Relaxed structures from a DFT study of these cases:
- MoCl5 adsorbed on a full inhibitor layer of pivalic acid (bound by tBuCOOH + OH* → C5H9O2* + H2O; 2.8 per nm²) on amorphous SiO2 with 4.1 OH per nm²
- the reaction [C5H9O2]* + MoCl5 → Cl* + [C5H9O2]MoCl4 at a full inhibitor layer of pivalic acid (bound by tBuCOOH + OH* → C5H9O2* + H2O; 2.8 per nm²) on amorphous SiO2 with 4.1 OH per nm²
- the reaction O-H* + MoCl5 → O-MoCl4* + HCl at a full inhibitor layer of pivalic acid (bound by tBuCOOH + OH* → C5H9O2* + H2O; 2.8 per nm²) on amorphous SiO2 with 4.1 OH per nm²
- MoCl5 adsorbed on a full inhibitor layer of pivalic acid (bound by tBuCOOH + OH* → C5H9O2* + H2O; 2.8 per nm²), less one molecule per cell, on amorphous SiO2 with 4.1 OH per nm²
- the reaction O-H* + MoCl5 → O-MoCl4* + HCl at a full inhibitor layer of pivalic acid (bound by tBuCOOH + OH* → C5H9O2* + H2O; 2.8 per nm²), less one molecule per cell, on amorphous SiO2 with 4.1 OH per nm²
- the reaction [C5H9O2]* + MoCl5 → Cl* + [C5H9O2]MoCl4 at a full inhibitor layer of pivalic acid (bound by tBuCOOH + OH* → C5H9O2* + H2O; 2.8 per nm²), less one molecule per cell, on amorphous SiO2 with 4.1 OH per nm²

They can include metastable forms and reference structures, such as a clean host or a free molecule. Learned potentials proposed many of the starting structures, and made any amorphous part.

A slab (C20Cl5H44MoO64Si29, net moment 1 μB), relaxed in r2SCAN+rVV10 with the first 34 atoms held:
163
Lattice="12.0481 0 0 -0.1842 12.0409 0 0 0 30" pbc="T T F"
H 6.495 8.504 6
H 1.397 2.37 6.221
H 5.891 4.253 6.189
H 11.44 11.547 6.235
O 0.269 11.591 6.618
O 0.771 2.226 6.933
O 8.161 3.645 7.092
H 10.633 4.226 7.212
Si 6.606 3.958 7.436
Si 6.571 8.685 7.449
Si 0.771 0.764 7.654
O 7.192 10.182 7.744
H 2.94 4.14 7.884
Si 9.444 3.98 8.027
O 5.941 2.668 8.148
O 7.549 7.546 8.092
O 5.076 8.57 8.086
O 2.237 0.405 8.21
O 6.488 5.182 8.481
O 9.145 0.083 8.704
O 11.695 0.874 8.784
O 9.067 5.368 8.81
O 3.884 10.753 8.875
O 9.703 2.679 8.951
Si 7.654 6.183 8.968
Si 7.948 10.878 9.001
Si 3.326 0.06 9.346
Si 10.2 1.178 9.301
Si 4.285 9.267 9.312
O 8.806 9.659 9.647
O 2.968 8.441 9.835
O 6.863 11.426 10.101
O 5.329 9.28 10.562
O 2.308 11.819 10.685
Si 2.999 4.299 9.336
O 2.965 5.893 9.49
O 4.471 1.168 9.657
Si 5.358 2.52 9.666
O 4.378 3.755 9.984
O 1.795 3.591 10.163
O 7.309 6.448 10.521
Si 2.826 7.031 10.598
O 6.525 2.629 10.812
O 10.341 1.107 10.905
Si 9.194 9.474 11.213
O 1.403 6.798 11.357
O 10.679 9.999 11.466
O 11.735 3.287 11.591
O 4.128 7.039 11.581
Si 1.307 3.317 11.688
O 9.014 7.958 11.729
Si 7.099 11.478 11.71
O 9.043 3.166 11.8
Si 10.463 2.358 11.939
Si 4.977 8.399 11.919
Si 7.605 2.432 12.006
Si 7.676 7.075 11.954
Si 2.003 0.298 12.129
O 7.94 0.857 12.079
O 8.17 10.354 12.082
O 1.969 1.929 12.223
O 0.314 11.814 12.258
O 6.407 7.929 12.523
O 1.732 4.572 12.662
Si 11.453 10.597 12.747
O 5.842 11.313 12.718
Si 1.205 6.107 12.828
O 4.011 9.236 12.903
O 8.014 5.92 13.029
O 0.306 9.346 13.239
O 2.795 11.615 13.193
O 10.752 1.79 13.419
O 7.104 2.772 13.525
O 11.771 6.058 13.524
O 1.964 7.201 13.777
H 4.687 6.247 13.869
Si 3.372 10.312 13.943
O 10.413 11.201 13.859
Si 1.169 8.525 14.328
H 5.353 4.695 14.405
Si 5.951 11.279 14.367
Si 10.329 0.646 14.462
Si 8.617 5.713 14.502
O 9.292 4.274 14.665
H 3.659 5.096 14.722
C 4.668 5.503 14.664
O 7.178 10.308 14.697
Si 7.426 1.834 14.82
O 6.255 0.743 14.941
O 8.806 0.994 14.877
O 9.686 6.875 14.878
O 2.273 9.554 14.876
O 4.543 10.754 14.945
O 1.063 0.309 15.011
Si 11.276 6.607 14.99
O 0.075 7.944 15.383
O 7.318 5.79 15.535
H 9.446 3.95 15.588
H 7.615 10.241 15.554
H 4.24 8.111 15.682
O 11.122 0.762 15.917
C 0.398 0.481 16.003
C 5.011 6.119 16.023
C 6.433 6.592 16.053
O 7.318 2.72 16.198
O 1.593 5.047 16.288
O 11.476 5.605 16.281
H 3.056 6.942 16.285
C 4.087 7.28 16.369
O 6.765 7.653 16.603
H 2.962 0.848 16.785
H 5.595 4.183 16.82
C 0.627 5.407 16.91
Cl 9.22 9.484 16.946
H 2.437 11.171 16.969
O 9.258 3.309 17.125
H 3.909 4.643 17.107
C 4.937 5.005 17.092
C 8.161 2.802 17.246
C 2.422 0.116 17.388
C 0.924 0.412 17.419
H 4.263 7.646 17.381
H 1.192 2.564 17.572
H 5.982 1.12 17.67
H 0.13 10.372 17.663
H 8.47 0.259 17.882
Cl 6.125 10.249 17.915
H 1.013 7.84 18.002
C 0.653 1.764 18.086
H 11.638 2.004 18.073
H 5.198 5.377 18.085
H 11.333 7.473 18.127
C -0.005 11.334 18.163
H 10.974 11.535 18.225
Mo 7.597 8.529 18.335
H 2.816 0.142 18.406
H 5.546 2.663 18.413
C 0.594 5.731 18.397
Cl 8.725 6.533 18.397
C 6.197 1.792 18.5
C 7.669 2.194 18.545
H 10.658 4.819 18.526
C 0.271 7.232 18.524
H 2.728 6.108 18.608
C 8.551 0.941 18.731
H 9.597 1.223 18.851
H 2.265 4.423 18.873
C 1.958 5.459 19.024
H 0.996 1.731 19.123
C 11.57 4.897 19.111
H 0.396 11.25 19.175
H 11.934 3.889 19.307
H 5.946 1.274 19.428
H 8.222 0.405 19.623
H 7.306 4.069 19.598
H 0.292 7.501 19.582
C 7.926 3.175 19.693
H 8.971 3.482 19.72
Cl 5.938 7.562 19.659
H 11.333 5.364 20.069
H 1.898 5.646 20.098
Cl 8.601 9.461 20.127
H 7.681 2.688 20.638

A slab (C20Cl5H44MoO64Si29, net moment 1 μB), relaxed in r2SCAN+rVV10 with the first 34 atoms held:
163
Lattice="12.0481 0 0 -0.1842 12.0409 0 0 0 30" pbc="T T F"
H 6.495 8.504 6
H 1.397 2.37 6.221
H 5.891 4.253 6.189
H 11.44 11.547 6.235
O 0.269 11.591 6.618
O 0.771 2.226 6.933
O 8.161 3.645 7.092
H 10.633 4.226 7.212
Si 6.606 3.958 7.436
Si 6.571 8.685 7.449
Si 0.771 0.764 7.654
O 7.192 10.182 7.744
H 2.94 4.14 7.884
Si 9.444 3.98 8.027
O 5.941 2.668 8.148
O 7.549 7.546 8.092
O 5.076 8.57 8.086
O 2.237 0.405 8.21
O 6.488 5.182 8.481
O 9.145 0.083 8.704
O 11.695 0.874 8.784
O 9.067 5.368 8.81
O 3.884 10.753 8.875
O 9.703 2.679 8.951
Si 7.654 6.183 8.968
Si 7.948 10.878 9.001
Si 3.326 0.06 9.346
Si 10.2 1.178 9.301
Si 4.285 9.267 9.312
O 8.806 9.659 9.647
O 2.968 8.441 9.835
O 6.863 11.426 10.101
O 5.329 9.28 10.562
O 2.308 11.819 10.685
Si 3.004 4.293 9.326
O 3.007 5.889 9.459
O 4.473 1.162 9.659
Si 5.354 2.517 9.655
O 4.372 3.743 9.991
O 1.789 3.574 10.126
O 7.324 6.451 10.524
Si 2.841 7.019 10.571
O 6.551 2.64 10.751
O 10.337 1.105 10.909
Si 9.192 9.49 11.22
O 1.399 6.767 11.277
O 10.671 10.031 11.5
O 11.747 3.274 11.584
O 4.127 7.03 11.578
Si 1.32 3.305 11.658
O 9.016 7.976 11.739
Si 7.092 11.492 11.713
O 9.049 3.178 11.78
Si 10.463 2.365 11.936
Si 4.975 8.39 11.913
Si 7.597 2.468 11.968
Si 7.685 7.08 11.961
Si 2.005 0.289 12.136
O 7.904 0.886 12.088
O 8.166 10.369 12.094
O 1.979 1.92 12.207
O 0.316 11.821 12.343
O 6.407 7.931 12.515
O 1.772 4.567 12.598
O 5.845 11.29 12.724
Si 1.228 6.093 12.756
Si 11.395 10.638 12.81
O 4.01 9.245 12.882
O 8.038 5.93 13.034
O 2.771 11.611 13.231
O 10.73 1.824 13.432
O 7.023 2.893 13.431
O 11.773 6.042 13.4
O 0.19 9.383 13.387
O 1.958 7.241 13.659
Si 3.376 10.294 13.947
O 10.315 11.28 13.863
Si 1.16 8.497 14.328
Si 5.926 11.371 14.375
Si 10.19 0.722 14.47
Si 8.602 5.697 14.517
Si 7.279 1.975 14.748
O 9.197 4.214 14.689
O 6.102 0.884 14.798
O 8.683 1.179 14.834
Si 11.352 6.482 14.912
O 9.768 6.765 14.924
O 2.294 9.5 14.868
O 4.556 10.733 14.944
H 4.392 7.709 15.025
O 7.219 10.676 15.012
H 7.236 9.705 15.118
H 4.459 5.941 15.154
O 0.151 7.789 15.401
O 7.271 8.048 15.354
O 0.949 0.114 15.462
O 1.688 4.999 15.492
H 9.292 3.944 15.633
O 7.349 5.85 15.612
C 4.402 6.872 15.721
C 6.803 7.048 15.859
O 10.906 0.752 15.96
O 7.063 2.843 16.123
O 11.61 5.342 16.091
C 0.028 0.108 16.238
C 0.823 4.902 16.329
H 3.455 6.87 16.263
H 11.018 9.649 16.519
C 5.565 7.006 16.722
H 5.405 9.173 16.838
H 1.995 2.529 17.126
H 5.572 4.869 17.087
H 1.467 10.081 17.061
C 7.809 2.895 17.241
H 7.014 0.288 17.283
O 8.88 3.466 17.253
H 3.108 3.88 17.329
H 9.792 10.698 17.253
C 10.794 10.285 17.377
C 5.437 8.312 17.504
H 5.213 2.043 17.626
H 11.489 2.905 17.637
C 11.849 11.393 17.555
C 2.213 3.41 17.735
C 1.034 4.383 17.736
C 5.579 5.798 17.655
C 1.169 10.78 17.84
H 1.938 11.551 17.903
H 8.62 0.503 17.994
Cl 9.382 6.906 18.077
H 4.511 8.294 18.082
C 7.552 0.661 18.155
H 2.278 6.114 18.224
H 6.269 8.441 18.201
C 11.82 3.722 18.279
H 4.69 5.822 18.29
H 6.456 5.798 18.307
H 10.804 9.665 18.275
C 7.237 2.148 18.43
H 10.996 4.429 18.354
H 10.708 0.809 18.5
C 5.721 2.318 18.55
C 1.368 5.628 18.581
H 0.553 6.354 18.552
C 11.624 0.262 18.716
H 2.42 3.085 18.757
H 5.453 3.343 18.807
H 1.131 10.249 18.795
H 0.363 0.982 18.943
H 7.243 0.076 19.023
H 5.358 1.666 19.348
H -0.027 3.322 19.275
H 9.019 2.462 19.638
H 1.518 5.326 19.62
H 11.274 11.687 19.604
C 7.94 2.608 19.704
H 7.757 3.667 19.895
Cl 8.351 9.464 20.14
Mo 9.285 7.365 20.206
H 7.562 2.038 20.555
Cl 11.151 8.401 20.977
Cl 10.188 5.446 21.072
Cl 7.335 6.698 21.149

A slab (C20Cl5H44MoO64Si29, net moment 1 μB), relaxed in r2SCAN+rVV10 with the first 34 atoms held:
163
Lattice="12.0481 0 0 -0.1842 12.0409 0 0 0 30" pbc="T T F"
H 6.495 8.504 6
H 1.397 2.37 6.221
H 5.891 4.253 6.189
H 11.44 11.547 6.235
O 0.269 11.591 6.618
O 0.771 2.226 6.933
O 8.161 3.645 7.092
H 10.633 4.226 7.212
Si 6.606 3.958 7.436
Si 6.571 8.685 7.449
Si 0.771 0.764 7.654
O 7.192 10.182 7.744
H 2.94 4.14 7.884
Si 9.444 3.98 8.027
O 5.941 2.668 8.148
O 7.549 7.546 8.092
O 5.076 8.57 8.086
O 2.237 0.405 8.21
O 6.488 5.182 8.481
O 9.145 0.083 8.704
O 11.695 0.874 8.784
O 9.067 5.368 8.81
O 3.884 10.753 8.875
O 9.703 2.679 8.951
Si 7.654 6.183 8.968
Si 7.948 10.878 9.001
Si 3.326 0.06 9.346
Si 10.2 1.178 9.301
Si 4.285 9.267 9.312
O 8.806 9.659 9.647
O 2.968 8.441 9.835
O 6.863 11.426 10.101
O 5.329 9.28 10.562
O 2.308 11.819 10.685
Si 2.999 4.298 9.335
O 2.97 5.893 9.485
O 4.47 1.167 9.657
Si 5.357 2.519 9.665
O 4.378 3.754 9.985
O 1.795 3.589 10.161
O 7.317 6.443 10.525
Si 2.828 7.029 10.594
O 6.527 2.629 10.804
O 10.339 1.109 10.906
Si 9.197 9.476 11.214
O 1.402 6.792 11.346
O 10.68 10.005 11.473
O 11.733 3.289 11.587
O 4.131 7.037 11.577
Si 1.306 3.317 11.685
O 9.018 7.959 11.73
Si 7.098 11.477 11.71
O 9.039 3.167 11.803
Si 10.461 2.362 11.937
Si 4.979 8.397 11.916
Si 7.599 2.434 12.004
Si 7.682 7.075 11.958
Si 2.001 0.295 12.13
O 7.933 0.859 12.083
O 8.17 10.354 12.08
O 1.963 1.927 12.223
O 0.313 11.813 12.278
O 6.41 7.93 12.52
O 1.732 4.571 12.657
O 5.841 11.302 12.714
Si 1.203 6.106 12.819
Si 11.439 10.604 12.766
O 4.011 9.239 12.892
O 8.02 5.929 13.046
O 2.792 11.621 13.201
O 0.274 9.348 13.274
O 10.75 1.8 13.42
O 7.082 2.784 13.515
O 11.768 6.056 13.511
O 1.958 7.206 13.762
H 4.693 6.396 13.89
Si 3.371 10.309 13.939
O 10.374 11.217 13.851
Si 1.165 8.521 14.337
H 5.366 4.832 14.376
Si 5.95 11.276 14.363
Si 10.302 0.661 14.458
Si 8.613 5.726 14.524
O 9.254 4.271 14.705
H 3.672 5.218 14.71
C 4.679 5.63 14.661
O 7.182 10.315 14.706
Si 7.395 1.85 14.814
O 6.237 0.745 14.923
O 8.785 1.029 14.877
O 9.703 6.869 14.893
O 2.283 9.539 14.867
O 4.544 10.745 14.943
Si 11.291 6.59 14.988
O 1.008 0.073 15.115
O 0.094 7.916 15.403
H 7.652 10.29 15.548
H 9.394 3.949 15.629
O 7.325 5.841 15.563
H 4.26 8.214 15.768
O 11.094 0.782 15.911
C 5.025 6.206 16.037
C 0.328 0.385 16.064
C 6.452 6.665 16.074
O 7.234 2.731 16.188
O 1.631 5.049 16.2
O 11.501 5.558 16.255
H 3.072 7.024 16.322
C 4.104 7.357 16.42
O 6.804 7.719 16.62
H 2.756 1.185 16.831
H 5.63 4.264 16.787
C 0.664 5.348 16.854
H 3.927 4.673 17.038
Cl 9.265 9.622 16.993
C 4.945 5.061 17.066
H 2.047 10.795 17.074
O 9.14 3.293 17.194
H 1.59 2.43 17.302
C 8.02 2.835 17.277
H 4.278 7.683 17.447
C 0.844 0.382 17.491
C 1.966 1.432 17.542
H 5.872 1.102 17.659
H 0.472 10.261 17.685
C 1.243 11.031 17.77
Cl 6.145 10.29 17.931
H 5.168 5.407 18.076
H 1.08 7.697 18.141
H 5.296 2.688 18.175
H 11.396 7.34 18.169
H 8.365 0.391 18.251
H 11.316 1.653 18.273
C 5.968 1.869 18.427
C 0.637 5.572 18.358
Cl 8.827 6.641 18.381
Mo 7.646 8.603 18.356
C 11.797 0.702 18.5
H 2.393 1.455 18.547
H 10.665 4.742 18.493
H 10.843 11.969 18.499
C 7.413 2.342 18.581
H 2.766 5.947 18.592
C 0.314 7.06 18.587
H 2.317 4.244 18.751
H 1.638 11.006 18.788
C 8.3 1.163 19.022
H 11.943 3.631 18.981
C 11.623 4.674 19.001
C 2.002 5.266 18.965
H 9.307 1.508 19.251
H 6.897 4.323 19.349
H 5.638 1.441 19.376
H 0.179 0.755 19.503
C 7.51 3.463 19.623
H 8.541 3.798 19.74
H 0.293 7.252 19.661
Cl 6.017 7.585 19.678
H 7.867 0.71 19.915
H 11.492 4.968 20.044
H 1.941 5.386 20.049
Cl 8.608 9.55 20.164
H 7.155 3.084 20.583

A slab (C20H44O64Si29), relaxed in r2SCAN+rVV10 with the first 34 atoms held:
157
Lattice="12.0481 0 0 -0.1842 12.0409 0 0 0 27.5" pbc="T T F"
H 6.495 8.504 6
H 1.397 2.37 6.221
H 5.891 4.253 6.189
H 11.44 11.547 6.235
O 0.269 11.591 6.618
O 0.771 2.226 6.933
O 8.161 3.645 7.092
H 10.633 4.226 7.212
Si 6.606 3.958 7.436
Si 6.571 8.685 7.449
Si 0.771 0.764 7.654
O 7.192 10.182 7.743
H 2.94 4.14 7.884
Si 9.444 3.98 8.027
O 5.941 2.668 8.148
O 7.549 7.546 8.092
O 5.076 8.57 8.086
O 2.237 0.405 8.21
O 6.488 5.182 8.481
O 9.145 0.083 8.704
O 11.695 0.874 8.784
O 9.067 5.368 8.81
O 3.884 10.753 8.875
O 9.703 2.679 8.951
Si 7.654 6.183 8.968
Si 7.948 10.878 9
Si 3.326 0.06 9.347
Si 10.2 1.178 9.301
Si 4.285 9.267 9.312
O 8.806 9.659 9.647
O 2.968 8.441 9.835
O 6.863 11.426 10.101
O 5.329 9.28 10.562
O 2.308 11.819 10.685
Si 2.998 4.303 9.333
O 2.973 5.897 9.486
O 4.471 1.168 9.659
Si 5.354 2.523 9.662
O 4.374 3.756 9.983
O 1.793 3.601 10.159
O 7.312 6.451 10.521
Si 2.834 7.031 10.597
O 6.529 2.644 10.792
O 10.34 1.106 10.905
Si 9.197 9.473 11.213
O 1.412 6.799 11.357
O 10.685 9.998 11.458
O 11.738 3.294 11.582
O 4.133 7.036 11.586
Si 1.311 3.321 11.684
O 9.015 7.959 11.734
Si 7.102 11.477 11.714
O 9.046 3.172 11.775
Si 10.465 2.368 11.925
Si 4.978 8.399 11.92
Si 7.604 2.451 11.985
Si 7.676 7.073 11.958
Si 2.008 0.303 12.13
O 7.916 0.87 12.073
O 8.189 10.365 12.093
O 1.974 1.932 12.212
O 0.322 11.812 12.264
O 6.414 7.947 12.512
O 1.74 4.572 12.662
Si 11.456 10.596 12.741
O 5.87 11.269 12.743
Si 1.217 6.107 12.825
O 4.001 9.235 12.898
O 7.995 5.913 13.031
O 0.304 9.343 13.236
O 2.796 11.622 13.202
O 10.753 1.798 13.402
O 7.102 2.819 13.495
O 11.779 6.059 13.507
O 1.97 7.201 13.783
Si 3.374 10.312 13.941
O 10.42 11.206 13.853
H 4.491 6.058 14.034
Si 1.169 8.524 14.327
Si 10.305 0.655 14.432
Si 5.954 11.294 14.398
Si 8.609 5.7 14.504
O 9.352 4.279 14.627
H 5.196 4.564 14.675
O 8.779 1.012 14.816
Si 7.403 1.859 14.775
O 9.679 6.885 14.845
O 6.211 0.792 14.874
C 4.555 5.414 14.913
O 2.262 9.568 14.876
O 1.068 0.584 14.977
Si 11.262 6.611 14.96
O 7.205 10.492 14.998
O 4.545 10.739 14.951
H 3.554 5.052 15.143
H 7.136 9.527 15.097
O 0.07 7.939 15.376
H 9.484 3.944 15.542
O 6.744 7.834 15.468
O 7.365 5.695 15.594
H 4.152 8.067 15.626
C 6.461 6.687 15.724
O 11.087 0.787 15.893
C 0.385 0.658 15.968
C 5.095 6.188 16.134
O 7.322 2.72 16.168
O 11.43 5.612 16.258
O 1.548 5.102 16.492
C 4.197 7.373 16.46
H 3.189 7.011 16.667
H 2.688 11.901 16.783
H 2.76 1.614 16.92
C 0.514 5.454 16.997
O 9.261 3.232 17.139
H 5.831 4.388 17.085
C 8.18 2.689 17.207
H 7.743 0.013 17.26
C 5.197 5.236 17.327
H 4.566 7.923 17.33
C 0.909 0.58 17.387
C 2.433 0.671 17.363
H 0.687 10.442 17.355
H 5.706 1.489 17.649
H 4.197 4.865 17.561
H 0.621 2.687 17.791
H 9.292 0.433 18.002
H 11.389 7.707 18.006
H 11.243 11.172 17.973
C 0.282 11.261 17.953
C 8.211 0.452 18.143
H 1.102 7.824 18.13
C 0.318 1.726 18.211
H 11.278 1.692 18.223
H 5.596 5.743 18.21
H 2.816 0.615 18.384
C 7.71 1.889 18.409
C 6.188 1.873 18.548
H 10.216 5.515 18.477
C 0.327 5.805 18.466
C 0.216 7.339 18.544
H 5.792 2.868 18.755
H 2.455 5.832 18.895
H 11.123 4.09 18.965
C 11.095 5.177 19.024
H 0.658 11.156 18.973
H 7.772 11.873 19.005
H 0.688 1.669 19.238
H 1.692 4.267 19.178
C 1.549 5.345 19.257
H 5.92 1.223 19.383
H 9.451 2.415 19.601
H 0.124 7.628 19.593
C 8.365 2.443 19.673
H 8.063 3.477 19.85
H 10.988 5.464 20.072
H 1.416 5.6 20.31
H 8.058 1.844 20.532

A slab (C20Cl5H44MoO64Si29, net moment 1 μB), relaxed in r2SCAN+rVV10 with the first 34 atoms held:
163
Lattice="12.0481 0 0 -0.1842 12.0409 0 0 0 30" pbc="T T F"
H 6.495 8.504 6
H 1.397 2.37 6.221
H 5.891 4.253 6.189
H 11.44 11.547 6.235
O 0.269 11.591 6.618
O 0.771 2.226 6.933
O 8.161 3.645 7.092
H 10.633 4.226 7.212
Si 6.606 3.958 7.436
Si 6.571 8.685 7.449
Si 0.771 0.764 7.654
O 7.192 10.182 7.744
H 2.94 4.14 7.884
Si 9.444 3.98 8.027
O 5.941 2.668 8.148
O 7.549 7.546 8.092
O 5.076 8.57 8.086
O 2.237 0.405 8.21
O 6.488 5.182 8.481
O 9.145 0.083 8.704
O 11.695 0.874 8.784
O 9.067 5.368 8.81
O 3.884 10.753 8.875
O 9.703 2.679 8.951
Si 7.654 6.183 8.968
Si 7.948 10.878 9.001
Si 3.326 0.06 9.346
Si 10.2 1.178 9.301
Si 4.285 9.267 9.312
O 8.806 9.659 9.647
O 2.968 8.441 9.835
O 6.863 11.426 10.101
O 5.329 9.28 10.562
O 2.308 11.819 10.685
Si 3.003 4.297 9.33
O 3.002 5.893 9.47
O 4.478 1.162 9.66
Si 5.361 2.518 9.67
O 4.373 3.746 9.988
O 1.785 3.596 10.141
O 7.29 6.458 10.512
Si 2.836 7.024 10.579
O 6.515 2.637 10.828
O 10.332 1.108 10.906
Si 9.199 9.456 11.209
O 1.402 6.776 11.303
O 10.683 9.984 11.447
O 11.726 3.292 11.576
O 4.128 7.044 11.578
Si 1.299 3.318 11.665
O 9.006 7.942 11.73
Si 7.12 11.469 11.72
O 9.033 3.165 11.801
Si 10.457 2.363 11.937
Si 4.974 8.403 11.92
Si 7.595 2.439 12.025
Si 7.662 7.064 11.951
Si 1.981 0.303 12.115
O 7.922 0.862 12.073
O 8.189 10.343 12.097
O 1.955 1.931 12.205
O 0.294 11.817 12.232
O 6.407 7.94 12.523
O 1.75 4.565 12.631
Si 11.443 10.598 12.732
Si 1.21 6.096 12.776
O 5.931 11.254 12.811
O 4.017 9.256 12.898
O 7.959 5.876 12.999
O 0.293 9.346 13.22
O 2.773 11.623 13.175
O 10.754 1.797 13.414
O 11.769 6.034 13.438
O 7.105 2.775 13.552
H 4.674 6.182 13.69
O 1.962 7.2 13.714
O 10.385 11.206 13.819
Si 3.333 10.317 13.925
H 5.341 4.655 14.294
Si 1.157 8.505 14.292
Si 10.321 0.643 14.447
Si 5.895 11.331 14.447
C 4.66 5.477 14.518
Si 8.596 5.646 14.459
O 9.282 4.205 14.585
H 3.649 5.076 14.605
O 8.783 0.964 14.828
O 9.678 6.807 14.773
O 2.253 9.536 14.848
Si 7.441 1.858 14.866
Si 11.264 6.562 14.904
O 4.472 10.808 14.939
O 1.031 0.191 15.012
O 6.232 0.796 14.967
O 7.027 10.38 15.179
O 0.073 7.881 15.325
H 9.531 3.855 15.474
O 7.335 5.715 15.539
H 4.184 8.101 15.45
C 6.424 6.662 15.736
O 6.739 7.848 15.758
O 11.12 0.793 15.889
C 5.012 6.147 15.86
C 0.39 0.517 15.986
H 3.051 6.929 16.138
O 1.568 5.027 16.23
O 11.444 5.546 16.18
C 4.075 7.297 16.172
O 7.343 2.687 16.29
Cl 9.694 9.315 16.466
H 2.959 1.026 16.556
H 5.601 4.261 16.748
C 0.581 5.363 16.835
H 2.035 2.487 16.945
H 3.892 4.682 16.914
C 4.909 5.074 16.945
Mo 7.423 9.7 16.852
O 9.423 3.123 16.991
H 1.929 10.813 17.101
H 4.275 7.709 17.161
C 2.26 1.468 17.268
C 8.258 2.911 17.262
C 0.985 0.617 17.375
Cl 5.339 10.168 17.753
H 0.309 10.568 17.784
C 1.182 11.223 17.782
H 5.093 5.485 17.939
H 0.135 7.802 17.895
Cl 8.139 11.6 17.852
H 11.715 2.202 18.065
H 1.857 7.409 18.052
H 2.745 1.513 18.245
H 5.567 2.85 18.228
H 7.147 5.08 18.188
C 0.522 5.689 18.317
C 0.004 1.212 18.379
H 10.444 6.118 18.435
C 0.859 7.19 18.433
H 11.17 0.582 18.492
Cl 7.611 8.096 18.528
H 6.347 1.303 18.556
C 7.704 3.004 18.677
H 10.852 4.423 18.717
H 2.566 5.04 18.669
C 6.327 2.358 18.83
H 10.206 9.541 18.825
H 1.594 11.236 18.793
C 11.176 5.449 18.889
H 1.352 3.801 19.01
C 7.641 4.519 18.976
C 1.568 4.868 19.069
H 8.642 4.924 19.101
H 0.489 1.296 19.354
H 9.705 2.742 19.501
H 0.818 7.471 19.486
H 8.693 1.298 19.634
C 8.691 2.386 19.675
H 6.027 2.429 19.877
H 7.084 4.67 19.903
H 11.189 5.64 19.964
H 1.563 5.16 20.121
Cl 10.566 9.71 20.055
H 8.39 2.682 20.682
